Relaxed structures from a DFT study of cyclo[C(CH2CH3)(SiI2)CHCHCHCH] adsorbed on Ru/Si-terminated CsCl-type RuSi(110)

They can include metastable forms and reference structures, such as a clean host or a free molecule. Learned potentials proposed many of the starting structures, and made any amorphous part.

A slab (C7H9I2Ru56Si57), relaxed in rev-vdW-DF2 with the first 56 atoms held:
131
Lattice="14.3579 0 0 -4.786 11.8446 0 0 0 27.5" pbc="T T F"
Si 3.59 0 6
Si 10.768 0 6
Ru 1.196 0.846 6
Ru 8.375 0.846 6
Si 5.982 1.692 6
Si 13.161 1.692 6
Ru 3.59 2.538 6
Ru 10.768 2.538 6
Si 1.196 3.384 6
Si 8.375 3.384 6
Ru -1.196 4.23 6
Ru 5.982 4.23 6
Si 3.59 5.076 6
Si 10.768 5.076 6
Ru 1.196 5.922 6
Ru 8.375 5.922 6
Si -1.196 6.768 6
Si 5.982 6.768 6
Ru 3.59 7.614 6
Ru 10.768 7.614 6
Si 1.197 8.46 6
Si 8.375 8.46 6
Ru -1.196 9.306 6
Ru 5.982 9.306 6
Si -3.59 10.152 6
Si 3.59 10.152 6
Ru 1.197 10.999 6
Ru 8.375 10.999 6
Si 0 0 8.072
Si 7.179 0 8.072
Ru 4.786 0.846 8.072
Ru 11.965 0.846 8.072
Si 2.393 1.692 8.072
Si 9.572 1.692 8.072
Ru 0 2.538 8.072
Ru 7.179 2.538 8.072
Si 4.786 3.384 8.072
Si 11.965 3.384 8.072
Ru 2.393 4.23 8.072
Ru 9.572 4.23 8.072
Si 0 5.076 8.072
Si 7.179 5.076 8.072
Ru -2.393 5.922 8.072
Ru 4.786 5.922 8.072
Si 2.393 6.768 8.072
Si 9.572 6.768 8.072
Ru 0 7.614 8.072
Ru 7.179 7.614 8.072
Si -2.393 8.46 8.072
Si 4.786 8.46 8.072
Ru 2.393 9.306 8.072
Ru 9.572 9.306 8.072
Si 0 10.152 8.072
Si 7.179 10.152 8.072
Ru -2.393 10.999 8.072
Ru 4.786 10.999 8.072
Ru 8.382 0.835 10.138
Ru 1.195 0.857 10.091
Ru 3.603 2.535 10.096
Ru 10.756 2.571 10.134
Ru -1.204 4.223 10.085
Ru 6.017 4.166 10.14
Ru 1.194 5.914 10.085
Ru 8.398 5.889 10.112
Ru 3.59 7.61 10.08
Ru 10.764 7.608 10.084
Ru -1.197 9.318 10.084
Ru 5.964 9.336 10.09
Ru 1.208 11.009 10.088
Ru 8.353 11.049 10.123
Si 3.592 0.002 10.179
Si 5.978 1.678 10.227
Si 13.189 1.713 10.181
Si 1.195 3.384 10.188
Si 8.378 3.387 10.233
Si 3.579 5.068 10.181
Si 10.779 5.101 10.206
Si -1.192 6.773 10.173
Si 5.972 6.776 10.17
Si 1.183 8.453 10.177
Si 8.38 8.476 10.172
Si 3.573 10.124 10.197
Si -3.583 10.161 10.185
Si 5.974 11.82 10.209
Ru 4.77 0.824 12.147
Si 9.572 1.694 12.107
Ru -0.005 2.549 12.136
Ru 2.387 4.224 12.126
Si 7.139 5.151 12.147
Ru -2.349 5.942 12.125
Ru 4.775 5.899 12.112
Ru -0.013 7.615 12.117
Ru 7.178 7.647 12.092
Ru 2.351 9.268 12.118
Ru 9.596 9.307 12.116
Ru -2.396 11.02 12.124
Ru 11.889 0.869 12.228
Si 11.975 3.424 12.222
Si 9.603 6.816 12.245
Si 4.763 8.394 12.227
Ru 4.773 10.934 12.207
Si 2.342 11.792 12.216
Si 14.344 0.003 12.294
Si 2.378 1.692 12.304
Ru 7.297 2.507 12.323
Si 4.768 3.358 12.264
Ru 9.549 4.264 12.299
Si 0.041 5.108 12.334
Si 2.365 6.741 12.329
Si -2.365 8.491 12.325
Si -0.042 10.118 12.347
Si 7.243 10.159 12.261
C 8.574 4.412 14.345
Si 11.037 1.117 14.42
C 7.508 3.368 14.38
C 8.145 2.103 14.523
C 9.838 3.775 14.512
H 8.371 5.442 14.645
H 6.51 3.586 14.763
H 7.613 1.231 14.906
H 10.7 4.322 14.902
C 9.594 2.346 14.984
I 4.928 10.752 15.012
I 12.897 1.29 16.119
C 9.558 2.339 16.558
H 9.459 1.292 16.89
H 10.546 2.678 16.903
H 8.533 4.239 16.966
H 7.468 2.815 17.064
C 8.486 3.179 17.254
H 8.656 3.131 18.34

A slab (C7H9I2Ru56Si57), relaxed in rev-vdW-DF2 with the first 56 atoms held:
131
Lattice="14.3579 0 0 -4.786 11.8446 0 0 0 27.5" pbc="T T F"
Si 3.59 0 6
Si 10.768 0 6
Ru 1.196 0.846 6
Ru 8.375 0.846 6
Si 5.982 1.692 6
Si 13.161 1.692 6
Ru 3.59 2.538 6
Ru 10.768 2.538 6
Si 1.196 3.384 6
Si 8.375 3.384 6
Ru -1.196 4.23 6
Ru 5.982 4.23 6
Si 3.59 5.076 6
Si 10.768 5.076 6
Ru 1.196 5.922 6
Ru 8.375 5.922 6
Si -1.196 6.768 6
Si 5.982 6.768 6
Ru 3.59 7.614 6
Ru 10.768 7.614 6
Si 1.197 8.46 6
Si 8.375 8.46 6
Ru -1.196 9.306 6
Ru 5.982 9.306 6
Si -3.59 10.152 6
Si 3.59 10.152 6
Ru 1.197 10.999 6
Ru 8.375 10.999 6
Si 0 0 8.072
Si 7.179 0 8.072
Ru 4.786 0.846 8.072
Ru 11.965 0.846 8.072
Si 2.393 1.692 8.072
Si 9.572 1.692 8.072
Ru 0 2.538 8.072
Ru 7.179 2.538 8.072
Si 4.786 3.384 8.072
Si 11.965 3.384 8.072
Ru 2.393 4.23 8.072
Ru 9.572 4.23 8.072
Si 0 5.076 8.072
Si 7.179 5.076 8.072
Ru -2.393 5.922 8.072
Ru 4.786 5.922 8.072
Si 2.393 6.768 8.072
Si 9.572 6.768 8.072
Ru 0 7.614 8.072
Ru 7.179 7.614 8.072
Si -2.393 8.46 8.072
Si 4.786 8.46 8.072
Ru 2.393 9.306 8.072
Ru 9.572 9.306 8.072
Si 0 10.152 8.072
Si 7.179 10.152 8.072
Ru -2.393 10.999 8.072
Ru 4.786 10.999 8.072
Ru 1.194 0.854 10.081
Ru 8.366 0.851 10.088
Ru 10.775 2.537 10.086
Ru 3.565 2.572 10.12
Ru -1.199 4.24 10.085
Ru 5.98 4.226 10.084
Ru 1.198 5.92 10.125
Ru 8.37 5.929 10.088
Ru 10.776 7.603 10.093
Ru 3.566 7.651 10.1
Ru -1.174 9.267 10.124
Ru 5.971 9.3 10.085
Ru 1.217 10.964 10.113
Ru 8.377 10.986 10.084
Si 3.588 0.002 10.182
Si 10.773 0.002 10.177
Si 5.984 1.697 10.189
Si 13.157 1.682 10.176
Si 1.194 3.37 10.209
Si 8.374 3.386 10.18
Si 3.604 5.071 10.197
Si 10.765 5.072 10.191
Si -1.229 6.751 10.178
Si 5.996 6.774 10.171
Si 1.206 8.48 10.204
Si 8.377 8.465 10.184
Si -3.59 10.154 10.186
Si 3.599 10.169 10.206
Ru 4.794 0.83 12.113
Ru 11.975 0.825 12.121
Ru -0.046 2.531 12.124
Ru 7.183 2.557 12.132
Ru 9.561 4.222 12.118
Ru 4.817 5.961 12.106
Si 2.443 6.775 12.119
Ru 7.184 7.63 12.129
Ru 9.595 9.29 12.125
Ru -2.409 11.023 12.118
Ru 4.81 11.029 12.121
Ru 2.409 4.226 12.218
Si -0.038 5.038 12.16
Ru 11.955 5.912 12.153
Si 9.54 6.759 12.25
Ru 0.013 7.585 12.227
Ru 2.401 9.314 12.23
Si 7.199 0.041 12.254
Si 2.389 1.678 12.277
Si 9.59 1.707 12.327
Si 11.909 3.333 12.317
Si 4.81 3.373 12.263
Si 7.193 5.091 12.32
Si -2.358 8.486 12.287
Si 4.838 8.494 12.264
Si -0.052 10.155 12.273
Si 7.211 10.154 12.312
Si 9.555 11.827 12.315
Si 0.474 7.223 14.47
I 2.09 4.962 14.895
H 10.786 5.794 15.018
I 2.279 9.081 15.057
H 10.777 8.489 15.245
C 11.636 6.402 15.327
C -2.732 7.845 15.472
H -1.179 4.882 15.736
C -1.494 5.925 15.705
C -1.511 8.254 15.927
C -0.626 7.068 16.092
H -1.2 9.278 16.136
H 0.86 6.089 17.331
C 0.193 6.965 17.384
H 0.842 7.852 17.473
H -1.336 5.957 18.571
C -0.702 6.854 18.622
H -1.361 7.728 18.713
H -0.09 6.789 19.532

A slab (C7H9I2Ru56Si57), relaxed in rev-vdW-DF2 with the first 56 atoms held:
131
Lattice="14.3579 0 0 -4.786 11.8446 0 0 0 27.5" pbc="T T F"
Si 3.59 0 6
Si 10.768 0 6
Ru 1.196 0.846 6
Ru 8.375 0.846 6
Si 5.982 1.692 6
Si 13.161 1.692 6
Ru 3.59 2.538 6
Ru 10.768 2.538 6
Si 1.196 3.384 6
Si 8.375 3.384 6
Ru -1.196 4.23 6
Ru 5.982 4.23 6
Si 3.59 5.076 6
Si 10.768 5.076 6
Ru 1.196 5.922 6
Ru 8.375 5.922 6
Si -1.196 6.768 6
Si 5.982 6.768 6
Ru 3.59 7.614 6
Ru 10.768 7.614 6
Si 1.197 8.46 6
Si 8.375 8.46 6
Ru -1.196 9.306 6
Ru 5.982 9.306 6
Si -3.59 10.152 6
Si 3.59 10.152 6
Ru 1.197 10.999 6
Ru 8.375 10.999 6
Si 0 0 8.072
Si 7.179 0 8.072
Ru 4.786 0.846 8.072
Ru 11.965 0.846 8.072
Si 2.393 1.692 8.072
Si 9.572 1.692 8.072
Ru 0 2.538 8.072
Ru 7.179 2.538 8.072
Si 4.786 3.384 8.072
Si 11.965 3.384 8.072
Ru 2.393 4.23 8.072
Ru 9.572 4.23 8.072
Si 0 5.076 8.072
Si 7.179 5.076 8.072
Ru -2.393 5.922 8.072
Ru 4.786 5.922 8.072
Si 2.393 6.768 8.072
Si 9.572 6.768 8.072
Ru 0 7.614 8.072
Ru 7.179 7.614 8.072
Si -2.393 8.46 8.072
Si 4.786 8.46 8.072
Ru 2.393 9.306 8.072
Ru 9.572 9.306 8.072
Si 0 10.152 8.072
Si 7.179 10.152 8.072
Ru -2.393 10.999 8.072
Ru 4.786 10.999 8.072
Ru 1.195 0.856 10.087
Ru 8.382 0.854 10.076
Ru 3.602 2.54 10.085
Ru 10.752 2.574 10.123
Ru -1.199 4.238 10.09
Ru 5.956 4.265 10.101
Ru 1.2 5.928 10.087
Ru 8.379 5.918 10.125
Ru 3.616 7.583 10.117
Ru 10.758 7.622 10.087
Ru -1.204 9.297 10.088
Ru 6.012 9.27 10.125
Ru 1.198 10.992 10.08
Ru 8.383 10.991 10.088
Si 10.769 -0.001 10.183
Si 5.975 1.674 10.172
Si 13.161 1.696 10.185
Si 1.192 3.384 10.177
Si 8.377 3.368 10.198
Si 3.575 5.069 10.206
Si 10.782 5.076 10.208
Si -1.188 6.772 10.176
Si 5.962 6.763 10.205
Si 1.196 8.463 10.187
Si 8.401 8.488 10.176
Si -3.586 10.159 10.191
Si 3.586 10.155 10.184
Si -1.196 11.842 10.178
Ru 4.785 0.819 12.124
Ru 11.978 0.817 12.117
Ru 7.128 2.523 12.104
Ru -0.009 2.555 12.127
Ru 2.371 4.203 12.121
Si 7.156 5.028 12.121
Ru -2.375 5.965 12.125
Ru 0.005 7.614 12.129
Ru 2.4 9.303 12.12
Ru -2.384 11.012 12.119
Ru 4.769 11.018 12.117
Ru 9.575 4.211 12.218
Ru 4.774 5.922 12.234
Si 2.362 6.764 12.25
Si 9.617 6.795 12.159
Ru 7.208 7.59 12.227
Ru 9.579 9.32 12.151
Si 0.024 0.04 12.255
Si 2.392 1.682 12.325
Si 9.572 1.674 12.262
Si 4.739 3.326 12.274
Si 11.983 3.37 12.275
Si -0.002 5.083 12.318
Si -2.343 8.499 12.305
Si 4.801 8.504 12.266
Si 0.007 10.143 12.307
Si 7.137 10.131 12.295
Si 2.375 11.826 12.321
Si 7.407 7.04 14.469
I 8.991 4.753 14.894
H -4.133 10.278 14.988
I 5.053 5.962 15.063
H 7.727 11.291 15.22
C 9.344 9.716 15.3
C 8.009 10.264 15.451
H 10.182 7.721 15.72
C 9.331 8.402 15.688
C 7.177 9.286 15.914
C 7.948 8.024 16.083
H 6.112 9.38 16.127
H 8.271 6.269 17.318
C 7.741 7.233 17.381
H 6.669 6.998 17.489
H 9.307 8.21 18.544
C 8.229 8.008 18.607
H 7.709 8.973 18.699
H 8.042 7.431 19.523

A slab (C7H9I2Ru56Si57), relaxed in rev-vdW-DF2 with the first 56 atoms held:
131
Lattice="14.3579 0 0 -4.786 11.8446 0 0 0 27.5" pbc="T T F"
Si 3.59 0 6
Si 10.768 0 6
Ru 1.196 0.846 6
Ru 8.375 0.846 6
Si 5.982 1.692 6
Si 13.161 1.692 6
Ru 3.59 2.538 6
Ru 10.768 2.538 6
Si 1.196 3.384 6
Si 8.375 3.384 6
Ru -1.196 4.23 6
Ru 5.982 4.23 6
Si 3.59 5.076 6
Si 10.768 5.076 6
Ru 1.196 5.922 6
Ru 8.375 5.922 6
Si -1.196 6.768 6
Si 5.982 6.768 6
Ru 3.59 7.614 6
Ru 10.768 7.614 6
Si 1.197 8.46 6
Si 8.375 8.46 6
Ru -1.196 9.306 6
Ru 5.982 9.306 6
Si -3.59 10.152 6
Si 3.59 10.152 6
Ru 1.197 10.999 6
Ru 8.375 10.999 6
Si 0 0 8.072
Si 7.179 0 8.072
Ru 4.786 0.846 8.072
Ru 11.965 0.846 8.072
Si 2.393 1.692 8.072
Si 9.572 1.692 8.072
Ru 0 2.538 8.072
Ru 7.179 2.538 8.072
Si 4.786 3.384 8.072
Si 11.965 3.384 8.072
Ru 2.393 4.23 8.072
Ru 9.572 4.23 8.072
Si 0 5.076 8.072
Si 7.179 5.076 8.072
Ru -2.393 5.922 8.072
Ru 4.786 5.922 8.072
Si 2.393 6.768 8.072
Si 9.572 6.768 8.072
Ru 0 7.614 8.072
Ru 7.179 7.614 8.072
Si -2.393 8.46 8.072
Si 4.786 8.46 8.072
Ru 2.393 9.306 8.072
Ru 9.572 9.306 8.072
Si 0 10.152 8.072
Si 7.179 10.152 8.072
Ru -2.393 10.999 8.072
Ru 4.786 10.999 8.072
Ru 8.37 0.833 10.089
Ru 1.188 0.855 10.076
Ru 10.767 2.542 10.086
Ru 3.551 2.587 10.123
Ru -1.184 4.227 10.087
Ru 5.974 4.249 10.096
Ru 1.169 5.942 10.136
Ru 8.378 5.928 10.084
Ru 3.596 7.602 10.138
Ru 10.777 7.611 10.09
Ru -1.185 9.281 10.115
Ru 5.961 9.302 10.088
Ru 1.244 10.936 10.139
Ru 8.366 10.986 10.086
Si 3.571 0.019 10.175
Si 10.765 0.001 10.177
Si 5.99 1.698 10.176
Si 13.158 1.691 10.184
Si 1.172 3.362 10.185
Si 8.384 3.374 10.184
Si 3.616 5.075 10.214
Si 10.768 5.068 10.17
Si -1.221 6.764 10.203
Si 6.013 6.779 10.191
Si 1.194 8.459 10.234
Si 8.384 8.47 10.177
Si -3.598 10.163 10.181
Si 3.6 10.153 10.232
Ru 4.803 0.837 12.097
Ru 11.959 0.844 12.115
Ru -0.005 2.526 12.133
Ru 7.181 2.539 12.117
Ru 9.578 4.239 12.121
Ru 11.943 5.876 12.124
Si 2.388 6.767 12.109
Ru 7.214 7.656 12.12
Ru 9.587 9.306 12.126
Si -0.059 10.211 12.147
Ru -2.425 11.036 12.115
Ru 4.808 11.027 12.145
Ru 2.393 4.316 12.245
Si -0.034 5.065 12.22
Si 7.24 5.072 12.21
Ru 4.86 5.906 12.199
Si -2.44 8.453 12.238
Si 4.841 8.503 12.214
Si 7.2 0.014 12.269
Si 2.417 1.714 12.309
Si 9.59 1.728 12.32
Si 4.774 3.329 12.261
Si 11.935 3.346 12.332
Si 9.573 6.772 12.318
Ru -0.031 7.656 12.29
Ru 2.387 9.175 12.335
Si 9.539 11.825 12.311
Si 7.223 10.184 12.351
C 0.142 8.597 14.336
Si 2.463 5.204 14.448
C 1.473 9.27 14.394
C 0.342 7.187 14.469
C 2.465 8.262 14.543
H -0.767 9.111 14.654
H 1.584 10.29 14.765
H -0.455 6.548 14.858
H 3.461 8.487 14.925
I 5.013 5.717 14.966
C 1.764 6.964 14.99
I 1.699 3.555 16.196
C 1.605 7.093 16.553
H 1.084 8.053 16.718
H 0.91 6.304 16.88
H 3.604 7.796 17.13
H 3.323 6.064 17.443
C 2.851 7.056 17.433
H 2.559 7.285 18.469
